Relaxed structures: amorphous Ge30Te59Se11

A learned potential made each cell by melting and quenching, and DFT then relaxed it at 0 K.

A cell of the glass, with its volume free (30 Ge, 11 Se and 59 Te atoms), relaxed in r2SCAN+rVV10:
100
Lattice="15.0435 0 0 0 15.0435 0 0 0 15.0435" pbc="T T T"
Te 6.394 1.006 0.304
Ge 3.376 4.953 0.295
Ge 11.484 5.909 0.268
Te 5.818 8.502 0.281
Ge 13.335 8.928 0.582
Ge 14.795 4.902 0.717
Ge 3.156 9.614 0.846
Se 10.387 3.924 0.999
Te 10.938 9.851 0.963
Se 10.066 0.475 1.221
Ge 11.854 2.021 1.219
Te 7.391 11.69 1.342
Te 0.121 10.541 1.399
Ge 2.044 2.258 1.54
Te 1.701 6.594 1.46
Se 4.146 3.37 1.957
Te 13.114 6.768 2.15
Te 2.386 14.769 2.113
Se 3.49 11.355 2.694
Te 0.25 3.434 3.067
Te 9.025 6.383 3.051
Te 4.844 6.992 3.337
Ge 5.763 11.013 3.28
Te 10.296 12.317 3.422
Te 13.092 1.431 3.459
Ge 6.653 14.783 3.495
Ge 10.742 14.932 3.471
Te 2.149 8.973 4.379
Te 8.768 8.668 4.527
Ge 6.149 8.878 4.537
Ge 2.789 0.318 4.671
Se 8.716 0.74 4.705
Te 5.446 4.44 4.712
Se 12.982 9.391 4.653
Te 14.546 12.832 5.014
Te 9.656 4.618 5.122
Ge 12.241 11.618 5.092
Te 5.148 1.345 5.183
Te 0.764 6.694 5.219
Te 6.15 12.731 5.205
Ge 0.068 10.26 5.41
Te 0.914 1.699 5.906
Se 2.745 13.406 6.07
Ge 8.875 11.746 6.181
Te 13.383 4.619 6.255
Te 7.304 4.877 6.65
Ge 8.933 14.264 6.617
Te 11.419 6.406 6.857
Te 5.365 9.307 6.994
Se 11.3 11.659 7.255
Te 11.315 14.718 7.549
Ge 1.431 7.464 7.628
Ge 1.558 14.855 7.608
Te 4.047 6.837 7.731
Te 0.516 9.899 8
Te 10.509 2.347 8.167
Te 7.365 0.543 8.276
Te 13.156 3.027 8.512
Te 14.621 13.429 8.568
Te 2.663 4.242 8.743
Te 7.399 11.613 8.688
Te 8.722 7.713 8.96
Te 12.833 7.824 9.18
Te 0.343 5.898 9.434
Te 3.005 0.795 9.489
Te 3.46 12.918 9.915
Te 3.628 9.978 10.009
Ge 8.077 13.778 10.013
Se 6.341 4.182 10.214
Ge 8.627 9.927 10.362
Te 10.673 6.74 10.656
Te 11.073 10.834 10.797
Ge 0.992 13.264 10.754
Ge 4.025 4.077 11.06
Te 12.169 14.898 11.13
Ge 10.194 13.206 11.33
Te 4.412 6.762 11.696
Te 6.158 14.058 11.792
Te 9.209 1.902 12.135
Te 0.125 11.152 12.166
Ge 7.022 3.316 12.313
Ge 2.572 10.077 12.281
Te 0.84 0.2 12.52
Te 7.168 9.434 12.573
Te 1.942 7.573 12.78
Te 13.586 8.201 13.072
Te 13.064 5.467 13.212
Te 4.848 2.183 13.254
Ge 13.415 14.942 13.414
Ge 7.902 0.087 13.469
Ge 6.588 11.795 13.676
Te 9.43 13.015 13.825
Te 1.666 3.306 14.115
Te 3.716 11.626 14.081
Te 7.546 5.106 14.152
Ge 5.218 6.236 14.182
Se 13.257 2.151 14.339
Te 9.769 7.775 14.58
Ge 0.39 12.58 14.65
Se 13.081 13.229 14.973

A cell of the glass, with its volume free (30 Ge, 11 Se and 59 Te atoms), relaxed in r2SCAN+rVV10:
100
Lattice="14.9374 0 0 0 14.9374 0 0 0 14.9374" pbc="T T T"
Ge 13.607 1.516 0.122
Te 11.827 14.307 0.408
Te 14.453 5.434 0.623
Ge 4.238 7.889 0.583
Te 10.042 11.664 0.88
Te 8.297 9.478 1.171
Te 4.483 14.869 1.154
Te 6.313 6.4 1.343
Te 9.04 3.941 1.616
Te 10.474 7.392 1.776
Ge 1.885 5.342 1.906
Ge 2.024 14.448 2.139
Ge 8.204 0.667 2.295
Te 13.968 10.545 2.409
Te 2.416 8.029 2.514
Te 12.564 5.283 2.642
Ge 1.822 11.974 2.826
Te 10.345 2.014 3.041
Se 4.168 11.203 2.992
Te 6.223 2.243 3.128
Ge 5.328 13.247 3.156
Te 7.939 13.161 3.299
Te 1.751 1.652 3.579
Te 11.601 9.19 3.571
Te 13.114 14.578 3.808
Te 6.041 8.623 4.199
Te 0.903 5.033 4.505
Te 13.762 7.045 4.511
Ge 13.75 12.128 4.46
Se 4.5 5.084 4.55
Te 8.515 5.191 4.934
Ge 2.865 6.836 5.126
Ge 0.304 0.242 5.249
Se 4.553 14.088 5.22
Ge 5.945 1.092 5.457
Ge 6.288 6.375 5.483
Te 1.216 12.625 5.518
Te 7.821 10.016 5.825
Te 11.936 11.098 6.115
Te 8.336 0.313 6.266
Te 11.76 3.815 6.569
Te 0.59 9.145 6.588
Te 4.58 2.683 6.995
Te 3.879 10.573 7.237
Ge 9.5 4.867 7.296
Te 14.722 1.575 7.406
Te 11.448 13.784 7.599
Ge 12.825 6.322 7.666
Ge 6.126 9.479 7.788
Te 5.869 6.856 8
Ge 13.704 10.342 7.974
Te 0.726 5.58 8.055
Te 9.842 7.331 8.122
Ge 7.003 12.821 8.058
Se 3.009 14.127 8.176
Te 9.452 11.916 8.641
Ge 8.455 1.375 8.662
Ge 1.87 7.951 8.743
Ge 4.427 0.992 8.984
Te 7.971 3.849 9.18
Te 14.308 12.671 9.171
Ge 0.992 0.161 9.36
Te 10.864 0.913 9.475
Se 12.808 8.785 9.574
Ge 3.752 12.004 9.574
Te 12.076 4.562 9.704
Te 7.009 10.618 9.923
Ge 14.788 3.997 10.094
Te 6.669 14.921 10.131
Se 1.382 11.442 10.295
Te 2.627 2.357 10.372
Ge 0.07 8.279 10.598
Te 4.189 5.093 10.816
Te 9.25 7.04 10.849
Te 5.584 7.493 11.47
Te 3.469 9.246 11.565
Te 11.923 6.397 11.852
Te 11.703 11.897 11.938
Te 0.028 5.942 11.977
Te 9.275 13.195 12.129
Se 3.537 14.407 12.246
Te 13.961 1.52 12.32
Te 10.662 2.312 12.418
Te 14.755 9.902 12.717
Ge 1.732 1.076 12.849
Te 8.732 8.891 13.315
Ge 4.037 4.679 13.394
Ge 9.923 0.149 13.834
Ge 10.982 10.243 13.813
Se 5.844 11.629 13.902
Te 6.582 4.917 13.99
Ge 4.087 9.978 14.031
Se 2.791 6.575 14.158
Ge 3.978 13.079 14.165
Te 10.599 4.514 14.297
Te 12.968 8.592 14.419
Te 2.689 2.814 14.607
Se 2.264 11.482 14.618
Se 7.812 0.685 14.851
Te 0.55 14.454 14.895

A cell of the glass, with its volume free (30 Ge, 11 Se and 59 Te atoms), relaxed in r2SCAN+rVV10:
100
Lattice="15.0878 0 0 0 15.0878 0 0 0 15.0878" pbc="T T T"
Te 1.529 5.387 0.004
Te 6.986 6.199 0.348
Ge 13.164 6.941 0.389
Se 12.915 12.114 0.558
Te 14.756 0.792 0.856
Te 7.844 10.733 0.997
Ge 1.847 2.881 1.067
Ge 4.889 7.515 1.094
Te 3.296 11.519 1.186
Ge 10.096 14.125 1.252
Te 12.465 4.378 1.401
Ge 3.098 5.992 1.977
Te 0.789 9.959 1.969
Te 8.582 2.825 2.247
Ge 6.605 4.516 2.291
Te 3.191 14.061 2.399
Te 7.802 14.166 2.499
Te 4.075 3.602 2.711
Te 13.469 8.389 2.813
Ge 14.716 4.026 2.902
Te 5.673 9.286 2.904
Ge 10.342 4.736 3.015
Te 0.507 14.328 2.967
Te 9.87 7.443 3.247
Te 11.94 13.747 3.151
Te 9.842 10.418 3.577
Se 2.166 7.106 3.83
Ge 14.94 6.393 3.874
Ge 7.445 7.664 4.086
Se 6.451 5.537 4.457
Ge 9.209 12.978 4.546
Te 13.627 2.84 5.031
Te 10.624 0.381 5.057
Te 5.497 0.379 5.174
Te 11.551 4.587 5.369
Te 2.876 0.982 5.811
Te 10.988 10.544 6.133
Te 1.067 13.144 6.234
Te 14.472 10.936 6.264
Te 6.959 12.437 6.259
Te 8.569 2.73 6.39
Te 14.668 6.923 6.442
Te 7.074 8.357 6.653
Te 12.562 0.062 7.045
Ge 8.593 10.539 7.129
Te 3.678 6.103 7.181
Se 3.483 10 7.229
Te 1.187 4.91 7.314
Ge 6.744 1.116 7.395
Te 9.118 6.586 7.617
Ge 2.531 12.02 8.091
Te 8.156 14.15 8.296
Ge 3.218 0.787 8.382
Ge 3.255 8.118 8.737
Ge 9.365 3.153 8.821
Ge 13.793 11.129 8.87
Te 5.152 2.431 9.032
Te 11.405 4.771 8.968
Te 12.06 13.262 8.97
Te 4.338 13.638 9.041
Se 1.008 1.25 9.206
Te 12.455 8.528 9.386
Ge 9.874 8.148 9.595
Te 8.713 10.477 9.717
Se 1.014 11.891 9.938
Se 1.276 8.042 9.97
Se 7.636 4.18 10.1
Te 5.406 7.935 10.208
Te 9.762 0.991 10.283
Te 4.983 10.597 10.762
Te 3.064 4.386 10.902
Ge 1.75 2.128 11.289
Te 12.733 1.822 11.455
Ge 1.806 9.967 11.494
Ge 11.583 4.204 11.603
Se 9.328 6.998 11.612
Ge 12.147 10.048 11.638
Ge 8.135 2.53 11.855
Ge 6.001 1.181 12.262
Te 14.373 13.641 12.271
Se 3.008 0.474 12.437
Te 13.263 5.964 12.445
Ge 11.356 7.859 12.677
Te 7.784 13.384 12.742
Te 14.925 2.858 12.863
Te 4.912 3.756 12.874
Te 14.473 9.259 12.933
Ge 5.484 10.344 13.304
Te 9.709 3.945 13.401
Te 7.792 9.147 13.735
Te 1.451 12.787 13.876
Te 3.602 8.748 14.248
Te 5.48 12.855 14.183
Ge 3.505 1.977 14.325
Te 11.008 0.628 14.432
Te 9.72 12.13 14.508
Ge 13.215 14.243 14.512
Ge 14.91 11.023 14.871
Te 5.92 1.17 14.993
Se 10.912 7.892 15.013

A cell of the glass, with its volume free (30 Ge, 11 Se and 59 Te atoms), relaxed in r2SCAN+rVV10:
100
Lattice="14.9395 0 0 0 14.9395 0 0 0 14.9395" pbc="T T T"
Ge 9.399 10.028 0.034
Te 6.198 13.865 0.026
Te 6.807 9.886 0.312
Te 1.759 2.761 0.515
Te 13.503 3.602 0.612
Ge 8.684 13.56 0.803
Te 9.729 0.95 1.211
Se 14.492 8.683 1.177
Ge 12.424 7.53 1.538
Se 8.623 6.666 1.65
Te 3.008 9.304 1.835
Ge 6.312 6.139 1.87
Te 3.513 1.181 1.957
Te 6.068 3.598 2.192
Te 10.822 9.54 2.185
Se 1.746 5.682 2.421
Te 12.582 14.673 2.455
Ge 6.782 11.001 2.658
Ge 14.543 4.669 2.764
Ge 1.072 7.926 2.829
Se 8.819 12.296 2.84
Te 0.636 11.865 2.968
Te 4.821 12.736 3.041
Te 10.785 3.549 3.545
Se 12.878 6.257 3.551
Te 0.108 14.542 3.709
Ge 9.425 1.303 3.818
Ge 3.019 10.981 3.835
Te 5.363 7.364 4.013
Ge 2.607 2.172 4.234
Te 7.322 9.156 4.472
Te 0.028 2.857 4.605
Te 7.047 0.805 4.664
Te 12.834 11.307 4.699
Se 4.045 3.977 4.882
Te 10.846 14.622 5.231
Te 0.861 7.875 5.463
Se 7.638 4.906 5.655
Ge 8.318 13.421 5.69
Ge 9.931 4.49 5.767
Te 3.13 0.246 5.893
Ge 14.474 10.006 6.223
Ge 3.511 10.141 6.219
Te 10.458 10.822 6.178
Te 11.097 6.757 6.437
Te 1.425 11.805 6.745
Te 5.241 12.231 6.778
Ge 4.089 3.556 7.239
Te 4.852 6.072 7.697
Te 10.001 2.831 7.829
Te 14.027 0.52 7.939
Te 2.024 1.948 7.895
Te 6.126 1.93 7.859
Ge 7.517 4.6 8.099
Te 13.535 5.213 8.055
Te 6.608 10.25 8.179
Te 9.159 7.247 8.39
Ge 11.58 11.454 8.422
Te 8.367 14.212 8.394
Te 13.328 9.458 8.531
Te 12.12 13.878 9.318
Ge 11.551 4.176 9.453
Te 0.736 11.458 9.536
Ge 8.058 11.96 9.558
Te 0.662 4.139 9.671
Te 2.436 8.212 9.791
Te 3.162 12.838 10.112
Ge 14.391 1.866 10.201
Se 10.109 10.875 10.219
Ge 4.398 6.393 10.258
Ge 5.908 2.297 10.472
Ge 4.725 10.082 10.575
Te 10.198 6.051 10.708
Te 6.446 7.794 11.062
Te 12.205 2.518 11.397
Te 8.318 2.803 11.446
Te 4.09 3.988 11.421
Se 5.071 0.293 11.499
Te 1.24 0.656 11.658
Se 6.943 11.822 11.694
Te 9.267 0.246 12.116
Ge 1.544 8.505 12.283
Te 14.55 12.068 12.343
Te 13.771 6.154 12.438
Te 13.964 9.277 12.522
Ge 6.924 14.124 12.494
Ge 2.215 12.377 12.594
Ge 6.502 5.321 13.087
Te 10.125 8.399 13.142
Te 3.402 10.105 13.266
Te 1.456 6.137 13.408
Se 10.382 4.642 13.888
Te 10.23 12.35 14.038
Ge 0.759 0.643 14.226
Ge 8.645 6.359 14.192
Te 13.245 14.92 14.516
Te 6.952 3.098 14.559
Ge 12.331 5.767 14.647
Te 4.842 6.671 14.682
Te 2.606 13.784 14.799

A cell of the glass, with its volume free (30 Ge, 11 Se and 59 Te atoms), relaxed in r2SCAN+rVV10:
100
Lattice="14.9837 0 0 0 14.9837 0 0 0 14.9837" pbc="T T T"
Te 10.682 7.272 0.165
Te 4.762 6.007 0.422
Se 1.795 4.103 0.676
Se 0.059 7.545 1.032
Se 9.939 1.678 1.102
Te 5.455 3.295 1.204
Te 14.199 1.636 1.319
Te 1.128 12.42 1.346
Ge 10.523 14.373 1.296
Ge 3.068 14.168 1.636
Te 12.929 4.015 1.776
Te 6.977 6.953 1.861
Te 3.537 9.391 1.934
Ge 6.843 14.224 1.869
Ge 0.219 5.346 1.981
Te 11.942 11.08 2.11
Te 12.891 13.715 2.093
Te 4.978 12.511 2.427
Se 8.867 12.98 2.386
Ge 3.125 3.258 2.503
Ge 1.366 8.373 2.884
Ge 9.131 2.073 3.336
Te 6.594 1.294 3.535
Te 2.891 0.861 3.642
Se 9.337 4.399 3.601
Ge 6.857 4.775 3.599
Te 12.015 7.01 3.728
Ge 5.177 8.259 3.788
Te 9.664 8.57 3.89
Te 7.035 10.304 3.959
Ge 1.312 6.201 4.1
Se 0.145 10.001 4.139
Te 3.542 4.964 4.577
Te 10.387 0.57 5.028
Ge 8.262 13.889 4.977
Te 0.109 14.718 5.101
Ge 13.645 8.435 5.211
Te 12.553 3.552 5.583
Te 0.01 2.414 5.97
Te 13.155 13.027 6.113
Te 6.848 6.098 6.165
Te 3.81 9.363 6.217
Ge 8.825 7.862 6.326
Te 0.252 6.688 6.386
Ge 6.191 10.478 6.438
Ge 4.227 6.776 6.816
Te 3.051 12.891 6.788
Te 12.161 9.672 6.934
Te 5.964 12.972 7.265
Te 9.103 12.94 7.403
Te 5.728 1.995 7.471
Te 10.967 7.23 7.729
Ge 9.108 0.713 7.755
Te 3.006 2.195 7.814
Se 7.845 9.447 7.818
Te 9.459 4.178 7.851
Ge 11.862 3.147 8.075
Ge 14.187 12.539 8.485
Ge 2.609 14.693 8.57
Te 0.896 10.567 8.682
Te 11.613 0.706 8.794
Te 3.351 6.177 9.247
Se 13.371 4.51 9.34
Te 4.543 10.15 9.558
Te 0.235 14.674 9.569
Te 12.089 12.177 9.998
Ge 5.78 1.663 10.144
Te 14.564 8.554 10.153
Te 8.662 3.735 10.475
Te 8.273 0.896 10.725
Te 4.157 14.561 10.752
Ge 4.402 7.927 10.886
Te 7.861 12.538 11.009
Te 10.311 9 11.323
Ge 12.752 10.023 11.279
Ge 5.207 12.032 11.279
Ge 13.548 3.862 11.624
Te 6.846 7.295 11.587
Te 4.603 3.349 11.952
Se 0.488 2.467 12.134
Te 1.914 11.803 12.13
Te 1.824 5.467 12.407
Te 11.732 2.381 12.742
Te 14.055 6.134 12.824
Te 10.039 5.75 12.939
Ge 6.036 5.258 13.022
Te 2.857 7.993 13.024
Se 13.962 14.076 13.177
Se 13.589 10.433 13.496
Te 4.155 11.157 13.6
Ge 8.076 12.677 13.567
Ge 13.938 1.406 13.665
Te 10.63 13.424 13.705
Ge 9.91 9.405 13.861
Te 8.17 4.02 13.959
Ge 1.164 13.509 13.954
Te 6.787 14.819 14.322
Te 2.816 0.508 14.369
Ge 11.575 11.053 14.542
Te 7.617 10.363 14.699

A cell of the glass, with its volume free (30 Ge, 11 Se and 59 Te atoms), relaxed in r2SCAN+rVV10:
100
Lattice="14.9923 0 0 0 14.9923 0 0 0 14.9923" pbc="T T T"
Te 14.023 5.314 0.047
Te 6.725 6.277 0.065
Te 10.101 9.05 0.063
Ge 7.816 10.17 0.515
Se 1.488 5.37 0.667
Te 5.052 12.528 0.704
Ge 12.842 14.002 0.658
Ge 9.266 6.695 0.756
Ge 0.866 10.356 0.843
Te 0.983 1.385 0.896
Se 3.878 7.977 1.059
Te 7.791 12.713 1.111
Ge 0.244 13.892 1.388
Ge 9.671 0.744 1.842
Te 13.534 10.503 2.013
Se 10.37 2.942 2.413
Ge 2.62 9.512 2.412
Te 13.493 7.801 2.455
Te 6.721 9.134 2.672
Ge 4.699 10.878 2.704
Te 11.19 13.735 2.679
Te 4.134 3.212 2.752
Ge 6.903 5.086 2.797
Se 7.701 0.661 3.171
Te 4.057 0.554 3.339
Te 14.973 2.24 3.304
Te 9.252 6.39 3.308
Ge 8.26 3.024 3.613
Te 0.72 13.149 3.853
Te 10.717 10.132 4.31
Ge 1.667 0.544 4.4
Ge 8.196 11.463 4.356
Te 5.577 6.374 4.745
Te 1.992 8.921 4.84
Te 5.122 12.294 4.872
Ge 4.238 4.216 5.162
Te 14.254 7.887 5.173
Te 12.139 4.368 5.401
Ge 9.581 3.615 5.793
Te 11.177 7.811 5.806
Se 1.992 4.677 5.906
Te 9.211 13.465 6.034
Se 13.376 0.419 6.076
Te 7.87 9.54 6.294
Te 12.838 11.388 6.491
Se 5.439 2.781 6.646
Te 5.195 10.274 6.746
Te 2.315 0.613 6.972
Ge 12.635 2.428 7.032
Se 8.636 5.325 7.277
Ge 1.659 3.086 7.625
Te 2.129 11.749 7.599
Ge 9.017 11.539 7.716
Te 10.152 1.705 7.808
Ge 13.816 13.847 7.96
Ge 14.791 10.629 8.097
Te 14.83 8.037 8.286
Te 2.864 7.563 8.424
Ge 5.43 4.182 8.602
Te 11.126 8.243 8.573
Te 5.695 14.077 8.573
Te 14.306 3.558 8.73
Te 5.665 6.798 8.741
Ge 11.261 10.941 8.717
Ge 9.179 3.856 9.062
Ge 7.228 12.166 9.33
Te 11.76 14.254 9.702
Te 0.81 0.23 9.771
Te 3.125 3.506 9.912
Te 5.98 9.918 10.047
Ge 1.796 12.746 10.02
Te 7.056 2.997 10.278
Ge 2.37 6.095 10.52
Te 11.195 4.121 10.669
Te 14.692 11.269 10.792
Ge 4.559 14.943 10.903
Te 14.811 6.333 11.195
Te 8.033 6.625 11.406
Te 8.517 13.034 11.395
Te 10.005 10.577 11.498
Ge 13.186 13.353 11.68
Te 12.054 8.203 11.848
Ge 7.778 9.199 11.806
Te 3.574 12.607 11.805
Ge 10.489 6.188 12.138
Te 14.934 0.112 12.407
Te 3.967 6.917 12.423
Te 14.327 3.99 12.616
Te 6.324 14.648 12.981
Te 4.523 3.519 13.447
Se 6.382 9.916 13.613
Te 12.13 12.267 13.802
Se 0.691 8.932 13.914
Te 9.778 0.784 14.197
Te 7.241 3.68 14.158
Te 4.237 0.959 14.385
Te 10.609 4.909 14.44
Ge 2.29 7.264 14.449
Te 12.413 1.446 14.764
Se 1.432 12.475 14.85
